Relaxed structures: Im-3m Nb(110) on Pm-3m PrHg(110)

11 cells of Nb(110) on 4 of PrHg(110), with [1-13] along [1-10]; the film is strained by −1.0% and −1.0% in the plane and +1.7% along its normal. The learned potential PET-MAD placed the film on the substrate, for up to three pairs of terminations. DFT then relaxed up to 6 Å on each side of the interface, with the rest of the substrate held and the rest of the film rigid, and the same atoms of each slab alone.

The interface (Hg20Nb55Pr20), relaxed in r2SCAN+rVV10:
95
Lattice="0 5.4096 0 -15.3005 0 0 0 0 38.4" pbc="T T F"
Pr -11.479 5.393 7.6
Pr -7.654 5.393 7.6
Pr -3.828 5.393 7.6
Pr -0.003 5.393 7.6
Hg -13.391 2.689 7.79
Hg -9.566 2.689 7.79
Hg -5.741 2.689 7.79
Hg -1.915 2.689 7.79
Hg -13.38 0.001 10.275
Hg -9.555 0.001 10.275
Hg -5.73 0.001 10.275
Hg -1.905 0.001 10.275
Pr -15.298 2.701 10.515
Pr -11.473 2.701 10.515
Pr -7.648 2.701 10.515
Pr -3.823 2.701 10.515
Pr -11.475 0 13.231
Pr -7.65 0 13.231
Pr -3.825 0 13.231
Pr 0 0 13.231
Hg -13.388 2.705 13.231
Hg -9.563 2.705 13.231
Hg -5.738 2.705 13.231
Hg -1.913 2.705 13.231
Hg -9.568 0.003 15.832
Hg -5.74 0.008 15.762
Hg -1.906 0.015 15.839
Hg -13.392 0.011 15.898
Pr -11.416 2.714 16.009
Pr -7.611 2.695 15.988
Pr -3.868 2.731 15.986
Pr -0.059 2.712 16.016
Pr -7.582 0.022 18.529
Hg -13.382 2.707 18.51
Pr -3.91 5.401 18.533
Pr -0.033 0.029 18.707
Pr -11.445 5.39 18.695
Hg -2.111 2.611 18.761
Hg -9.378 2.808 18.77
Hg -5.752 2.71 18.898
Nb -7.895 1.776 21.31
Nb -10.69 2.301 21.312
Nb -13.43 2.722 21.317
Nb -0.869 3.131 21.32
Nb -3.661 3.631 21.307
Nb -2.312 0.673 21.368
Nb -5.1 1.18 21.379
Nb -6.453 4.229 21.377
Nb -9.241 4.744 21.366
Nb -14.825 0.2 21.562
Nb -12.035 5.234 21.552
Nb -7.176 0.256 23.698
Nb -9.928 0.774 23.711
Nb -12.72 1.263 23.723
Nb -0.235 1.71 23.719
Nb -3 2.218 23.673
Nb -5.778 2.71 23.666
Nb -8.559 3.2 23.671
Nb -11.321 3.716 23.716
Nb -14.134 4.165 23.725
Nb -1.63 4.649 23.714
Nb -4.381 5.162 23.7
Nb -14.819 0.253 26.048
Nb -2.301 0.745 26.048
Nb -5.083 1.236 26.048
Nb -7.865 1.728 26.048
Nb -10.647 2.22 26.048
Nb -13.428 2.712 26.048
Nb -0.91 3.204 26.048
Nb -3.692 3.695 26.048
Nb -6.474 4.187 26.048
Nb -9.256 4.679 26.048
Nb -12.038 5.171 26.048
Nb -7.168 0.254 28.424
Nb -9.95 0.746 28.424
Nb -12.732 1.237 28.424
Nb -0.213 1.729 28.424
Nb -2.995 2.221 28.424
Nb -5.777 2.713 28.424
Nb -8.559 3.204 28.424
Nb -11.341 3.696 28.424
Nb -14.123 4.188 28.424
Nb -1.604 4.68 28.424
Nb -4.386 5.172 28.424
Nb -14.818 0.252 30.68
Nb -2.3 0.744 30.68
Nb -5.082 1.236 30.68
Nb -7.864 1.727 30.68
Nb -10.645 2.219 30.68
Nb -13.427 2.711 30.68
Nb -0.909 3.203 30.68
Nb -3.691 3.695 30.68
Nb -6.473 4.186 30.68
Nb -9.254 4.678 30.68
Nb -12.036 5.17 30.68

The strained slab of Im-3m Nb(110) alone (Nb55), relaxed in r2SCAN+rVV10:
55
Lattice="0 5.4096 0 -15.3005 0 0 0 0 22.4" pbc="T T F"
Nb -14.826 0.26 6.568
Nb -2.308 0.752 6.568
Nb -5.09 1.244 6.568
Nb -7.871 1.735 6.568
Nb -10.653 2.227 6.568
Nb -13.435 2.719 6.568
Nb -0.917 3.211 6.568
Nb -3.699 3.703 6.568
Nb -6.48 4.194 6.568
Nb -9.262 4.686 6.568
Nb -12.044 5.178 6.568
Nb -7.176 0.26 8.841
Nb -9.958 0.752 8.841
Nb -12.74 1.243 8.841
Nb -0.221 1.735 8.841
Nb -3.003 2.227 8.841
Nb -5.785 2.719 8.841
Nb -8.567 3.211 8.841
Nb -11.349 3.702 8.841
Nb -14.131 4.194 8.841
Nb -1.612 4.686 8.841
Nb -4.394 5.178 8.841
Nb -14.827 0.26 11.197
Nb -2.308 0.752 11.197
Nb -5.09 1.244 11.197
Nb -7.872 1.736 11.197
Nb -10.654 2.227 11.197
Nb -13.436 2.719 11.197
Nb -0.917 3.211 11.197
Nb -3.699 3.703 11.197
Nb -6.481 4.194 11.197
Nb -9.263 4.686 11.197
Nb -12.045 5.178 11.197
Nb -7.175 0.261 13.574
Nb -9.957 0.753 13.574
Nb -12.739 1.245 13.574
Nb -0.221 1.736 13.574
Nb -3.002 2.228 13.574
Nb -5.784 2.72 13.574
Nb -8.566 3.212 13.574
Nb -11.348 3.704 13.574
Nb -14.13 4.195 13.574
Nb -1.611 4.687 13.574
Nb -4.393 5.179 13.574
Nb -14.825 0.259 15.829
Nb -2.307 0.751 15.829
Nb -5.089 1.243 15.829
Nb -7.871 1.735 15.829
Nb -10.653 2.227 15.829
Nb -13.434 2.718 15.829
Nb -0.916 3.21 15.829
Nb -3.698 3.702 15.829
Nb -6.48 4.194 15.829
Nb -9.262 4.685 15.829
Nb -12.043 5.177 15.829
